Relaxed point defects in KErSi2O6 (C2/c)

Each is one defect in a periodic cell, named by the atoms that it adds and removes. Nearby atoms may have rearranged, and its site needn't be the most stable one. Unless it was free, the lattice is the bulk crystal's, which may come from another functional.

One interstitial H atom (Er6HK6O36Si12, charge -1), loosely relaxed in r2SCAN:
61
Lattice="6.4332 -4.8562 -5.0661 -6.4332 -4.8562 5.0661 -8.7727 0 -5.5427" pbc="T T T"
O -4.006 -4.322 -8.661
O 0.453 -4.96 -8.003
O -1.981 -5.559 -7.198
O -6.791 -7.185 -6.876
Si -0.426 -5.616 -6.753
Er -3.409 -3.792 -6.694
Si -6.217 -5.702 -6.636
O -4.935 -2.242 -6.626
O -4.675 -5.598 -6.105
O -7.106 -5.003 -5.378
O -0.27 -4.636 -5.409
O 2.926 -5.131 -5.052
O -7.747 -9.021 -4.747
O -2.734 -4.172 -4.613
Si -6.186 -8.897 -4.314
K -9.124 -6.652 -4.252
O -7.554 -2.631 -4.314
Si -1.182 -3.921 -4.209
Er -9.113 -1.11 -4.23
O -2.521 -7.466 -4.116
K -4.015 -1.767 -4.096
O -5.598 -7.455 -3.966
Er -4.049 -5.951 -4.037
Si -6.954 -4.079 -4.005
O -0.747 -2.414 -3.932
K 0.955 -6.538 -3.837
Si 3.279 -3.968 -3.834
O 2.142 -2.769 -3.789
O -5.399 -4.157 -3.53
O -11.063 -4.978 -3.112
O -7.835 -4.769 -2.771
O -0.93 -4.756 -2.805
O 2.419 -4.827 -2.457
O -3.32 -5.516 -1.969
Si -11.944 -5.641 -1.868
O -8.288 -7.105 -1.685
Si -1.737 -5.543 -1.597
K -9.785 -3.08 -1.618
O -3.119 -2.318 -1.597
K -4.634 -7.949 -1.433
O -0.969 -6.923 -1.427
Si -7.649 -5.673 -1.378
Er -4.723 -3.736 -1.444
K 0.577 -3.088 -1.397
Er 0.344 -8.587 -1.291
O -6.232 -2.191 -1.335
Si -2.569 -0.862 -1.212
O -6.077 -5.556 -0.968
O -1.001 -0.711 -0.786
O -11.735 -4.736 -0.478
O -8.504 -4.93 -0.156
O -1.581 -4.719 -0.161
H -2.365 -7.974 0.205
O -4.048 -4.168 0.628
Si -2.484 -4.044 1.058
Er -5.481 -5.935 1.16
Si -8.33 -4.048 1.252
O -1.883 -2.611 1.4
O -6.77 -4.132 1.681
O -9.189 -4.77 2.477
O -4.726 -5.482 3.243

One interstitial H atom (Er6HK6O36Si12, atomic moments summing to 0.6 μB), loosely relaxed in r2SCAN:
61
Lattice="6.4332 -4.8562 -5.0661 -6.4332 -4.8562 5.0661 -8.7727 0 -5.5427" pbc="T T T"
O -4.048 -4.207 -8.744
O 0.431 -4.955 -8.008
O -2.006 -5.543 -7.201
O -6.846 -7.15 -6.877
Si -0.443 -5.639 -6.77
Er -3.378 -3.757 -6.685
Si -6.264 -5.691 -6.577
O -4.918 -2.242 -6.622
O -4.702 -5.558 -6.14
O -7.145 -4.979 -5.352
O -0.26 -4.7 -5.403
O 2.946 -5.062 -5.021
O -7.764 -9.013 -4.743
O -2.708 -4.142 -4.604
Si -6.197 -8.895 -4.321
O -7.559 -2.61 -4.293
K -9.104 -6.609 -4.229
Si -1.145 -3.974 -4.196
Er -9.106 -1.106 -4.221
O -2.492 -7.46 -4.112
Er -4.038 -5.946 -4.059
K -4.047 -1.756 -4.074
O -5.591 -7.451 -3.996
Si -6.958 -4.056 -3.975
K 0.937 -6.609 -3.866
O -0.572 -2.516 -3.895
Si 3.167 -4.097 -3.67
O -5.395 -4.16 -3.539
O -11.073 -4.96 -3.105
O -0.932 -4.843 -2.797
O -7.836 -4.747 -2.742
O 2.307 -4.796 -2.417
O -3.351 -5.526 -1.974
Si -11.944 -5.649 -1.869
O -8.254 -7.104 -1.676
Si -1.779 -5.564 -1.579
K -9.791 -3.087 -1.608
O -3.142 -2.289 -1.557
K -4.715 -7.95 -1.454
Er -4.731 -3.738 -1.455
O -1.062 -6.982 -1.354
Si -7.642 -5.661 -1.358
O -6.262 -2.222 -1.373
Er 0.359 -8.627 -1.292
K 0.429 -3.068 -1.332
Si -2.571 -0.839 -1.2
O -6.073 -5.54 -0.942
O -1.008 -0.707 -0.767
O -11.754 -4.737 -0.485
H -2.088 -8.012 -0.243
O -1.606 -4.716 -0.162
O -8.515 -4.955 -0.129
O -4.055 -4.144 0.632
O -3.943 -7.522 1.133
Er -5.406 -5.937 1.147
Si -2.493 -4.028 1.067
Si -8.326 -4.054 1.262
O -1.889 -2.589 1.398
O -6.763 -4.173 1.69
O -9.196 -4.749 2.5
O -4.734 -5.529 3.242

One interstitial H atom (Er16HK16O96Si32, charge +1), relaxed in r2SCAN:
161
Lattice="7.4082 0 10.7676 10.1372 9.7124 0.3177 -10.1372 9.7124 -0.3177" pbc="T T T"
O -3.455 9.592 0.013
O 1.613 4.745 0.187
O 1.623 14.47 0.176
O 6.686 9.603 0.342
O -4.076 5.561 0.612
O 0.957 0.651 0.793
O 1.004 10.406 0.78
O 6.08 5.528 0.937
Si -7.639 10.403 0.893
Si -2.513 5.697 1.035
O -4.013 11.891 1.115
Si -2.486 15.355 1.051
O 1.206 7.123 1.239
K -5.391 7.923 1.159
Si 2.571 10.523 1.203
K -0.471 3.126 1.29
Er -0.349 8.628 1.306
K -0.302 12.805 1.292
O 1.206 16.827 1.252
O -1.917 7.145 1.354
Si -3.289 10.484 1.407
O 6.299 11.977 1.397
Er 4.792 3.843 1.463
K 4.727 7.961 1.459
O 3.175 11.969 1.518
Er 4.731 13.467 1.463
Si 1.807 5.681 1.554
Er 9.751 8.576 1.635
Si 1.813 15.378 1.563
O 2.922 2.273 1.652
O 8.211 7.096 1.702
Si 6.88 10.524 1.718
O -1.719 10.436 1.818
O 3.373 5.541 1.986
O 3.378 15.262 1.988
O 8.446 10.399 2.148
H 2.218 2.561 2.283
O -7.361 9.585 2.282
O -2.311 4.79 2.42
O -2.304 14.429 2.423
O 2.765 9.611 2.586
O -4.131 9.769 2.645
O 0.941 4.974 2.784
O 0.935 14.681 2.792
O 6.004 9.836 2.949
O 0.32 9.038 3.391
O 5.397 4.185 3.552
O 5.408 13.864 3.557
O 0.682 2.573 3.717
O -4.521 7.42 3.717
O 10.473 9.015 3.711
Si -3.177 13.763 3.674
Si 1.886 8.922 3.816
Si 1.889 18.598 3.845
K -1.008 6.627 3.904
Er -1.036 10.818 3.917
O 0.512 12.32 3.855
O 5.612 7.468 4.006
Si -3.923 8.866 4.033
O -2.61 12.305 3.989
Si 6.978 13.787 3.974
K 4.168 1.741 4.105
Er 4.048 5.989 4.083
O 2.487 7.472 4.13
K 4.039 11.48 4.076
Er 4.049 15.649 4.08
O 2.5 17.159 4.148
Si 1.157 4.05 4.156
K 9.104 6.611 4.249
Er 9.146 10.821 4.222
Si 1.125 13.763 4.173
Si 6.208 8.919 4.327
O 7.645 12.361 4.272
O -2.358 9.007 4.449
O 2.722 4.165 4.574
O 2.691 13.873 4.597
O 7.778 9.046 4.742
O 2.08 9.831 5.202
O -4.803 9.575 5.255
O 0.255 4.691 5.388
O 7.16 4.972 5.361
O 0.248 14.458 5.403
O 7.157 14.691 5.363
O 12.238 9.821 5.519
O 5.328 9.602 5.558
O -0.359 10.41 6.005
O 4.718 5.563 6.156
O 4.712 15.262 6.171
O 9.797 10.43 6.304
Si 1.206 10.541 6.424
O -0.163 7.076 6.453
Er -1.689 8.608 6.534
K -1.717 12.8 6.535
O 4.916 2.234 6.629
Si 6.282 5.68 6.585
O 4.909 11.956 6.639
Si 6.279 15.387 6.591
Er 3.378 3.759 6.679
K 3.344 7.955 6.693
Si 11.359 10.526 6.748
O 1.805 11.987 6.74
Er 3.37 13.473 6.68
K 3.365 17.652 6.69
Si 0.442 5.63 6.77
O 9.976 7.102 6.796
Er 8.44 8.627 6.837
Si 5.517 0.787 6.949
O 6.889 7.126 6.892
Si 5.518 10.509 6.944
K 8.385 12.804 6.868
O 6.879 16.834 6.912
O 11.963 11.974 7.05
Si 10.58 5.654 7.102
O -3.055 10.393 7.06
O 2.008 5.537 7.194
O 2.008 15.255 7.214
O 7.084 10.403 7.368
O 1.409 9.639 7.819
O 6.47 4.766 7.966
O 6.469 14.47 7.973
O 11.54 9.61 8.127
O 4.648 9.804 8.172
O 9.714 4.948 8.339
O 9.711 14.66 8.327
O 14.78 9.809 8.498
O -1.025 9.05 8.637
O 4.025 4.181 8.764
O 4.027 13.89 8.781
O 9.098 9.033 8.925
Si 0.541 8.949 9.045
Er -2.429 10.812 9.138
O -0.854 12.301 9.122
Si 5.588 4.078 9.194
O 4.235 7.446 9.235
Si 5.595 13.771 9.198
Er 2.665 5.96 9.289
K 2.768 11.491 9.254
Er 2.666 15.675 9.283
O 4.215 17.164 9.255
K 7.76 6.633 9.449
O 1.146 7.515 9.391
Si 10.661 8.916 9.357
O 9.291 12.314 9.412
O 6.189 2.628 9.509
Er 7.74 10.812 9.46
O 6.183 12.319 9.517
K 7.774 16.332 9.451
Si 4.838 8.891 9.554
K 12.822 11.483 9.615
Si 9.889 4.041 9.721
O 11.259 7.464 9.671
Si 9.902 13.758 9.719
Si 14.961 8.897 9.88
O 1.316 13.842 9.856
O 6.4 9.018 9.984
O 6.391 18.715 9.991
O 11.468 13.878 10.142
O 0.734 9.904 10.447
O 5.773 4.997 10.573
O 5.794 14.678 10.587
O 10.853 9.824 10.741
